Relaxed structures: amorphous Fe55Co23Ni11P11

A learned potential made each cell by melting and quenching, and DFT then relaxed it at 0 K.

A cell of the glass, with its volume free (23 Co, 55 Fe, 11 Ni and 11 P atoms), relaxed in r2SCAN:
100
Lattice="10.5151 0 0 0 10.5151 0 0 0 10.5151" pbc="T T T"
Fe 6.859 2.41 0.225
Fe 0.106 2.586 0.225
Fe 1.96 4.401 0.354
Fe 9.865 5.048 0.49
Fe 1.188 8.765 0.607
Fe 7.058 7.827 0.7
Ni 6.728 10.338 0.872
Ni 4.611 3.909 1.12
Fe 3.194 10.208 1.193
Co 9.044 0.64 1.284
Co 7.497 5.33 1.295
Fe 5.293 6.336 1.415
Co 9.281 7.324 1.399
Co 3.295 7.606 1.42
Fe 4.868 1.507 1.592
Co 8.678 3.276 1.581
Ni 1.033 6.321 1.684
Fe 0.98 0.736 1.878
Co 2.578 2.633 2.015
P 10.054 9.357 2.078
P 6.443 3.334 2.249
Fe 5.392 8.824 2.239
Fe 0.62 3.893 2.466
Fe 3.154 5.146 2.612
Fe 7.336 1.266 2.829
Fe 7.807 9.274 2.824
P 9.666 1.976 2.962
Co 9.346 5.483 2.968
P 3.086 0.853 3.239
Fe 7.214 6.943 3.167
P 2.063 7.588 3.222
Fe 5.889 5.003 3.604
Ni 10.27 7.732 3.638
Ni 5.288 0.445 3.727
Fe 4.558 2.946 3.744
Fe 4.478 6.947 3.721
Co 1.178 5.695 4.048
Fe 3.609 9.215 3.965
Fe 1.342 9.736 3.954
Fe 1.019 1.732 4.12
Fe 7.907 3.383 4.088
Fe 9.526 10.229 4.267
Ni 2.309 3.616 4.409
Co 6.023 8.666 4.504
Co 10.322 4.017 4.802
Co 8.089 5.599 4.997
Fe 7.258 0.062 5.154
Fe 8.325 8.087 5.19
Fe 9.386 1.82 5.258
Ni 3.973 5.166 5.321
Ni 2.327 7.356 5.394
Co 2.95 1.108 5.45
Co 5.433 1.927 5.808
Co 6.384 4.063 5.811
Co 10.134 6.24 5.834
Fe 6.028 6.458 5.807
Fe 0.115 8.601 5.948
P 4.343 8.063 5.957
Fe 4.841 10.244 6
Fe 0.591 0.385 6.203
P 3.523 3.174 6.212
P 7.559 2.08 6.348
Co 0.982 2.771 6.438
Fe 1.753 5.035 6.441
Co 8.955 3.879 6.739
Fe 6.696 8.587 6.88
Fe 2.496 9.43 6.903
Fe 8.845 10.118 7.033
Fe 3.654 6.63 7.502
Ni 1.1 7.157 7.528
Co 7.294 5.542 7.566
Fe 6.502 0.437 7.676
Fe 5.017 4.613 7.714
Fe 4.018 1.393 7.807
Co 9.037 7.857 7.768
Fe 9.643 1.842 7.969
P 9.517 5.64 8.034
Ni 4.617 9.161 8.129
Fe 1.567 1.299 8.201
Fe 6.689 2.801 8.277
Fe 2.823 3.654 8.341
Fe 0.474 9.332 8.414
Fe 0.403 3.855 8.721
Fe 5.802 7.012 8.784
P 1.989 5.675 8.879
Co 7.051 9.142 9.163
Co 2.766 10.18 9.429
Co 8.506 3.859 9.459
Fe 2.638 7.852 9.456
Fe 8.152 0.817 9.571
P 4.715 3.019 9.604
Co 8.223 6.482 9.725
Fe 5.137 0.607 9.783
Fe 0.18 7.009 9.77
Fe 6.304 4.861 9.86
Fe 4.003 5.746 9.977
Ni 0.349 0.399 10.063
Fe 2.649 1.963 10.287
Fe 9.143 9.078 10.261
Fe 4.832 8.657 10.418

A cell of the glass, with its volume free (23 Co, 55 Fe, 11 Ni and 11 P atoms), relaxed in r2SCAN:
100
Lattice="10.5064 0 0 0 10.5064 0 0 0 10.5064" pbc="T T T"
Fe 0.743 3.327 0.014
Fe 0.123 5.681 0.036
Fe 9.374 2.015 0.341
Co 1.028 1.015 0.539
Co 8.003 8.795 0.593
Co 7.562 0.618 0.655
P 7.287 2.926 0.655
Co 7.027 5.28 0.81
Fe 4.304 6.007 0.793
Fe 5.769 9.726 0.754
Fe 1.757 9.313 0.921
Ni 3.971 8.385 1.047
Ni 5.158 3.631 1.234
Fe 3.603 0.362 1.384
Co 1.985 6.878 1.458
Fe 2.974 2.732 1.734
Fe 9.215 4.182 1.663
Co 9.061 6.661 1.687
P 1.257 4.709 1.832
Fe 6.39 7.501 1.927
Fe 9.769 10.338 1.905
P 0.119 8.149 2.057
Fe 5.839 1.409 2.316
Fe 0.352 2.576 2.383
Ni 8.566 1.673 2.647
Fe 1.653 0.63 2.822
Co 7.029 3.562 2.781
Co 7.344 9.978 2.845
Fe 5.476 5.357 2.901
P 7.674 5.72 3.029
Fe 4.094 7.177 3.108
Fe 5.066 9.423 3.058
Ni 2.911 5.02 3.186
Fe 2.595 9.003 3.323
Fe 8.664 8.121 3.495
Fe 0.684 6.814 3.72
Co 3.989 0.88 3.804
Fe 4.708 3.264 3.878
Fe 0.226 9.449 4.05
Fe 2.228 2.593 4.15
Fe 0.549 4.331 4.232
Fe 10.397 1.395 4.449
Co 8.916 3.333 4.374
Fe 7.154 1.735 4.511
Ni 9.154 5.841 4.542
Fe 6.521 7.367 4.534
P 2.6 6.596 4.801
Fe 6.831 4.565 5.044
P 6.179 9.869 4.95
Fe 8.554 10.177 5.047
Fe 4.646 5.715 5.124
Co 2.288 0.203 5.291
Ni 4.172 8.515 5.362
Co 1.532 8.325 5.636
Ni 2.652 4.482 5.656
Co 9.477 8.104 5.879
Co 3.531 2.286 6.026
P 5.638 2.519 5.962
Fe 0.637 6.078 6.244
Ni 1 2.622 6.315
Co 9.06 1.779 6.454
Fe 9.553 4.204 6.49
Fe 8.016 6.255 6.54
Fe 0.345 10.459 6.557
Co 6.819 0.732 6.703
Fe 6.933 8.628 6.745
Fe 4.593 0.015 6.776
P 5.652 6.621 6.94
Fe 7.37 3.391 7.141
Fe 3.117 6.685 7.067
Fe 4.997 4.327 7.198
Fe 2.654 9.184 7.423
Fe 2.444 1.09 7.633
Co 8.804 10.194 7.562
Fe 2.724 3.659 7.908
Fe 0.321 8.325 7.882
Ni 4.794 8.327 7.971
Co 4.968 1.905 8.147
Ni 0.509 4.216 8.339
Fe 9.63 6.219 8.297
Fe 10.463 1.858 8.523
P 1.423 6.221 8.533
Co 7.013 5.815 8.598
Co 8.323 8.211 8.617
Fe 7.722 1.694 8.882
Co 4.479 5.91 8.912
Fe 6.519 10.07 8.922
Fe 1.337 10.143 9.199
Co 6.272 3.771 9.398
Fe 8.755 4.063 9.399
Ni 3.94 10.137 9.433
Fe 2.799 7.706 9.606
Fe 2.813 1.873 9.832
P 4.156 3.782 9.785
Fe 9.446 10.292 9.776
Fe 6.011 7.609 9.904
Co 2.383 5 10.167
P 8.393 6.599 10.167
Fe 10.401 8.079 10.298
Fe 5.336 1.543 10.396

A cell of the glass, with its volume free (23 Co, 55 Fe, 11 Ni and 11 P atoms), relaxed in r2SCAN:
100
Lattice="10.5093 0 0 0 10.5093 0 0 0 10.5093" pbc="T T T"
Fe 6.697 7.084 0.08
Fe 0.359 8.405 0.067
Fe 2.387 1.474 0.496
Co 9.875 4.38 0.453
Fe 7.867 0.699 0.583
Fe 0.858 6.238 0.886
Ni 4.767 8.034 0.864
Fe 4.967 0.19 1.163
Fe 5.929 2.425 1.2
Co 3.359 5.684 1.188
P 1.247 10.074 1.343
Fe 10.355 1.95 1.357
Co 1.745 3.815 1.408
Fe 8.049 5.469 1.531
Co 8.82 7.691 1.617
Ni 9.601 10.013 1.605
Fe 5.625 5.017 1.698
Ni 2.446 8.195 1.742
Fe 6.994 9.186 1.704
Fe 8.076 3.086 2.002
Co 3.8 2.462 2.178
P 9.893 6.009 2.683
Fe 2.872 0.091 2.838
Fe 0.306 8.165 2.923
Co 6.934 0.794 2.969
P 1.673 2.285 3.034
Fe 4.019 6.94 3.004
Fe 6.525 7.135 2.957
Co 1.734 6.073 3.079
Co 4.805 9.225 3.094
P 9.086 1.31 3.194
Fe 10.128 3.748 3.274
Co 3.521 4.459 3.327
Co 0.596 0.27 3.439
P 4.871 1.031 3.523
Fe 5.826 3.264 3.548
Ni 7.59 4.961 3.811
Fe 8.787 9.593 3.782
Co 8.684 7.275 4.284
Fe 2.416 8.521 4.296
Fe 5.291 5.529 4.422
Co 6.72 8.971 4.492
Co 3.162 1.949 4.697
Ni 8.073 2.673 4.667
Fe 1.695 3.947 4.728
Fe 0.032 5.854 4.781
P 0.176 9.237 5.043
Fe 4.815 7.749 5.147
Fe 2.791 6.232 5.294
Fe 9.769 0.988 5.502
Fe 4.508 10.293 5.483
Co 5.628 2.023 5.581
Fe 7.392 0.413 5.665
Fe 3.944 4.018 5.831
Ni 10.256 3.388 5.936
Fe 7.01 6.824 5.874
Fe 6.449 4.164 5.959
Ni 8.556 4.844 5.962
Fe 2.084 10.323 6.022
P 1.406 1.936 6.283
Fe 8.676 8.863 6.296
Co 0.908 7.749 6.479
P 3.156 8.307 6.64
P 0.743 5.442 6.768
Ni 5.052 5.908 7.004
Fe 6.114 9.062 6.967
Fe 3.658 1.922 7.132
Fe 9.215 6.609 7.173
Fe 7.956 2.647 7.329
Fe 0.079 10.173 7.306
Fe 5.932 0.87 7.585
Fe 1.652 3.663 7.671
Ni 10.193 1.919 7.841
Fe 2.766 6.312 7.773
Fe 3.907 10.097 7.906
Co 5.615 3.334 8.018
Ni 7.219 5.392 8.049
Co 8.258 0.179 8.192
P 3.704 4.26 8.216
Co 9.554 4.347 8.36
Co 7.469 7.861 8.357
P 9.818 8.402 8.498
Fe 1.756 8.838 8.505
Co 1.944 1.005 8.575
Fe 4.62 7.917 8.666
Fe 0.589 6.371 8.888
Ni 4.368 1.27 9.539
Co 6.626 1.93 9.558
Fe 4.956 5.678 9.594
Fe 6.085 9.721 9.616
Fe 10.444 0.313 9.823
Co 8.868 2.412 9.776
Fe 0.741 2.836 9.761
Fe 2.176 4.805 9.822
Fe 8.929 6.409 9.86
Fe 7.184 4.231 10.074
Fe 2.766 7.23 10.059
Co 8.418 9.05 10.189
Fe 3.113 9.723 10.315
Fe 4.143 3.459 10.491

A cell of the glass, with its volume free (23 Co, 55 Fe, 11 Ni and 11 P atoms), relaxed in r2SCAN:
100
Lattice="10.5091 0 0 0 10.5091 0 0 0 10.5091" pbc="T T T"
P 10.474 7.076 0.135
Ni 8.815 9.685 0.317
Fe 5.092 4.504 0.625
Co 5.062 7.184 0.636
Co 2.838 3.591 0.681
Fe 7.277 5.414 0.652
Fe 0.446 2.86 0.884
Fe 6.928 0.569 1.148
Fe 4.627 1.999 1.155
Co 2.896 8.587 1.247
Fe 2.506 0.604 1.343
Fe 0.556 9.195 1.349
Fe 4.873 9.807 1.277
Ni 8.36 3.149 1.458
Fe 9.844 5.021 1.466
Fe 3.175 5.917 1.55
Co 6.932 8.229 1.72
Co 9.693 1.014 1.986
Co 1.016 6.741 2.035
Fe 9.134 7.373 1.973
Co 6.338 3.323 2.61
Co 1.483 4.272 2.585
Co 5.714 5.825 2.64
Co 8.763 9.556 2.84
Ni 7.987 5.123 2.94
Fe 4.598 7.865 2.901
Fe 4.074 4.09 3.032
P 7.669 1.308 3.168
Co 2.857 2.074 3.268
P 0.645 2.263 3.265
Co 3.644 10.104 3.325
Fe 1.108 10.449 3.293
Fe 5.309 1.308 3.368
Co 2.233 8.177 3.46
Fe 6.331 9.557 3.658
Fe 9.076 3.111 3.766
Fe 9.98 5.811 3.878
Fe 7.722 7.27 3.892
Fe 1.939 5.894 4.136
Fe 10.459 8.267 4.128
Fe 9.541 0.661 4.62
Co 6.311 4.722 4.631
P 5.691 7.064 4.735
Fe 0.392 3.939 5.039
P 3.44 0.875 5.119
P 8.477 9.195 5.08
Fe 7.337 2.263 5.233
Fe 4.949 2.88 5.229
Fe 2.741 3.675 5.194
Fe 4.042 5.675 5.176
Ni 1.376 1.511 5.281
Fe 4.218 8.816 5.264
Ni 1.852 9.629 5.518
Co 5.479 0.35 5.722
Fe 8.616 4.68 5.723
P 2.405 7.449 5.706
Co 6.644 8.532 6.003
Fe 0.381 6.406 6.052
Fe 8.711 7.175 6.238
Co 9.743 2.058 6.494
Fe 7.787 0.293 6.665
P 6.644 3.893 6.713
Co 6.419 6.116 6.655
Fe 10.184 9.158 6.727
P 1.296 3.003 6.894
Fe 3.411 1.893 7.228
Fe 4.312 7.283 7.244
Fe 4.39 4.388 7.269
Ni 3.512 10.046 7.351
Fe 1.136 0.448 7.632
Fe 5.818 1.912 7.637
Co 10.345 4.577 7.59
Fe 2.216 5.826 7.571
Fe 1.854 8.357 7.774
Fe 5.775 9.616 7.813
Fe 8.151 2.729 8.025
Fe 8.191 5.659 8.171
Co 8.165 8.726 8.17
Ni 9.368 0.435 8.403
Fe 10.339 6.805 8.376
Ni 2.277 3.706 8.659
Fe 0.09 2.603 8.924
Co 6.232 4.438 8.866
Fe 6.066 6.762 9.04
P 7.158 0.559 9.102
Ni 4.367 2.979 9.339
Ni 4.204 8.446 9.312
Fe 0.047 9.016 9.275
Co 3.814 5.603 9.399
Fe 4.756 0.538 9.619
Fe 2.428 9.873 9.704
P 2.499 1.732 9.775
Fe 9.023 4.185 9.86
Fe 2.141 7.254 9.964
Fe 8.312 7.275 10.081
Fe 6.482 9.016 10.086
Fe 1.123 5.031 10.249
Ni 0.481 0.63 10.299
Fe 8.844 1.658 10.321
Co 6.596 2.602 10.273
